Relaxed surfaces of CsBH4 (F-43m)

Miller indices refer to the conventional cell with roughly a = 7.4 Å. A slab's termination, or an adsorbate's site, needn't be the most stable one. Unless it was free, the lattice is the bulk crystal's, which may come from another functional.

A (100) slab (4 B, 4 Cs and 16 H atoms), relaxed in r2SCAN:
24
Lattice="5.1888 0 0 0 5.1888 0 0 0 28.8033" pbc="T T F"
H 0 0.999 8.211
H 0 4.189 8.211
B 0 0 8.92
Cs 2.594 2.594 8.928
H 1.001 0 9.634
H 4.188 0 9.634
H 2.594 1.592 11.853
H 2.594 3.596 11.853
Cs 0 0 12.566
B 2.594 2.594 12.56
H 1.593 2.594 13.268
H 3.596 2.594 13.268
H 0 1.001 15.535
H 0 4.188 15.535
B 0 0 16.243
Cs 2.594 2.594 16.237
H 1.002 0 16.951
H 4.187 0 16.951
H 2.594 1.593 19.169
H 2.594 3.595 19.169
Cs 0 0 19.875
B 2.594 2.594 19.883
H 1.595 2.594 20.593
H 3.594 2.594 20.593

A (210) slab (7 B, 7 Cs and 28 H atoms), relaxed in r2SCAN:
42
Lattice="7.3381 0 0 -3.6691 8.2043 0 0 0 28.125" pbc="T T F"
H 2.938 4.617 8.305
H 4.29 6.003 8.827
B 3.658 5.02 9.209
Cs 0 5.068 9.224
H 4.436 4.128 9.536
H -0.706 7.896 9.881
H 2.971 5.33 10.185
H 4.406 0.911 10.518
B 0.007 8.187 10.834
Cs 3.672 8.17 10.855
H 0.691 7.218 11.156
H -0.663 2.965 11.394
H 2.973 0.307 11.788
H 0.72 4.241 12.086
B 0.006 3.285 12.374
Cs 3.664 3.26 12.361
H 0.708 2.341 12.717
H 2.957 6.252 13.111
H -0.741 3.595 13.294
H -2.964 7.516 13.757
Cs -0.003 6.563 14.063
B 3.665 6.563 14.063
H 4.374 5.61 14.368
H 2.928 1.327 14.831
H 2.957 6.875 15.014
H 4.377 2.582 15.408
B 3.675 1.637 15.752
Cs -0.005 1.662 15.764
H 4.389 0.682 16.039
H -0.696 4.615 16.338
H 3.006 1.958 16.731
H 0.691 5.909 16.969
B 0.007 4.94 17.291
Cs 3.672 4.957 17.27
H 0.737 4.011 17.607
H 2.971 7.797 17.94
H -0.706 5.231 18.244
H 0.766 0.795 18.589
Cs 0 8.059 18.901
B 3.658 8.107 18.916
H -3.048 7.124 19.298
H 6.607 0.305 19.82
